Relaxed surfaces of CaB2C14 (Cmmm)

Miller indices refer to the conventional cell with roughly a = 10.1 Å, b = 8.7 Å, c = 4.5 Å. A slab's termination, or an adsorbate's site, needn't be the most stable one. Unless it was free, the lattice is the bulk crystal's, which may come from another functional.

A (001) slab (12 B, 84 C and 6 Ca atoms), relaxed in r2SCAN:
102
Lattice="6.6636 0 0 1.8765 13.1945 0 0 0 28.5049" pbc="T T F"
Ca 0 0 7.913
C 7.066 5.188 9.612
B 1.894 5.494 9.565
C 4.726 6.033 9.628
C 6.127 6.267 9.595
C 2.413 6.927 9.595
C 3.814 7.161 9.628
B 6.646 7.701 9.565
C 1.474 8.007 9.612
C 2.382 3.029 9.728
C 5.211 3.585 9.711
C 6.634 3.835 9.699
C 2.877 4.36 9.652
C 4.272 4.664 9.656
C 4.268 8.53 9.656
C 5.663 8.834 9.652
C 1.906 9.359 9.699
C 3.33 9.609 9.711
C 6.158 10.165 9.728
C 2.882 0.566 9.844
C 3.322 1.943 9.787
C 4.711 2.251 9.785
C 0.959 2.78 9.762
C 7.581 10.415 9.762
C 3.829 10.944 9.785
C 5.218 11.252 9.787
C 5.658 12.629 9.844
C 1.475 0.327 9.916
B 5.69 1.123 9.919
C 0.53 1.423 9.895
C 8.01 11.771 9.895
B 2.85 12.072 9.919
C 7.065 12.868 9.916
Ca 0.938 6.597 11.837
Ca 0 0 12.165
C 7.071 5.182 14.135
B 1.905 5.483 14.12
C 4.72 6.033 14.142
C 6.127 6.27 14.115
C 2.413 6.924 14.115
C 3.82 7.162 14.142
B 6.635 7.712 14.12
C 1.469 8.013 14.135
C 5.215 3.576 14.242
C 6.638 3.823 14.221
C 2.887 4.351 14.19
C 4.275 4.659 14.185
C 4.265 8.535 14.185
C 5.653 8.843 14.19
C 1.902 9.371 14.221
C 3.325 9.618 14.242
C 3.327 1.938 14.32
C 4.715 2.246 14.315
C 0.964 2.774 14.284
C 2.386 3.021 14.263
C 6.154 10.174 14.263
C 7.576 10.421 14.284
C 3.825 10.948 14.315
C 5.214 11.256 14.32
C 1.474 0.327 14.39
C 2.882 0.565 14.363
B 5.697 1.115 14.385
C 0.531 1.415 14.37
C 8.009 11.779 14.37
B 2.843 12.08 14.385
C 5.658 12.63 14.363
C 7.066 12.868 14.39
Ca 0.938 6.597 16.34
Ca 0 0 16.668
C 7.072 5.174 18.61
B 1.912 5.475 18.586
C 6.127 6.27 18.589
C 2.413 6.924 18.589
B 6.628 7.72 18.586
C 1.468 8.021 18.61
C 6.643 3.818 18.742
C 2.891 4.347 18.72
C 4.28 4.654 18.718
C 4.72 6.031 18.661
C 3.82 7.163 18.661
C 4.26 8.54 18.718
C 5.65 8.848 18.72
C 1.897 9.377 18.742
C 3.33 1.933 18.849
C 0.968 2.762 18.806
C 2.391 3.012 18.794
C 5.22 3.568 18.777
C 3.321 9.626 18.777
C 6.149 10.182 18.794
C 7.572 10.433 18.806
C 5.21 11.261 18.849
C 1.475 0.33 18.91
C 2.876 0.564 18.877
B 5.708 1.103 18.94
C 0.536 1.409 18.893
C 4.725 2.237 18.853
C 3.816 10.958 18.853
C 8.005 11.785 18.893
B 2.833 12.091 18.94
C 5.664 12.631 18.877
C 7.065 12.865 18.91
Ca 0.938 6.597 20.592

A (001) slab (6 B, 42 C and 3 Ca atoms), relaxed in r2SCAN with the first 17 atoms held:
51
Lattice="6.6636 0 0 -0.9383 6.5973 0 0 0 26.2574" pbc="T T F"
C 5.189 0.326 12.005
C 3.782 0.565 12.005
B 0.966 1.113 12.005
C 6.133 1.414 12.005
C 3.337 1.937 12.005
C 1.949 2.246 12.005
C 5.699 2.773 12.005
C 4.278 3.021 12.005
C 1.448 3.576 12.005
C 0.027 3.824 12.005
C 3.777 4.352 12.005
C 2.389 4.66 12.005
C -0.408 5.183 12.005
B 4.759 5.484 12.005
C 1.943 6.032 12.005
C 0.537 6.271 12.005
Ca 0 0 14.252
C 5.183 0.336 7.513
C 3.789 0.567 7.542
B 0.96 1.106 7.464
C 6.123 1.418 7.513
C 3.335 1.939 7.541
C 1.945 2.241 7.527
C 5.698 2.767 7.542
C 4.275 3.022 7.541
C 1.45 3.575 7.541
C 0.028 3.831 7.542
C 3.78 4.356 7.527
C 2.39 4.658 7.541
C -0.397 5.179 7.513
B 4.766 5.492 7.464
C 1.937 6.03 7.542
C 0.542 6.261 7.513
Ca 0 0 9.718
C 5.189 0.325 16.531
B 0.967 1.115 16.529
C 6.134 1.414 16.531
C -0.408 5.183 16.531
B 4.758 5.483 16.529
C 0.536 6.272 16.531
C 3.781 0.564 16.551
C 3.337 1.938 16.555
C 1.95 2.247 16.554
C 5.7 2.774 16.551
C 4.277 3.02 16.555
C 1.448 3.577 16.555
C 0.026 3.823 16.551
C 3.775 4.35 16.554
C 2.388 4.66 16.555
C 1.944 6.034 16.551
Ca 0 0 18.678
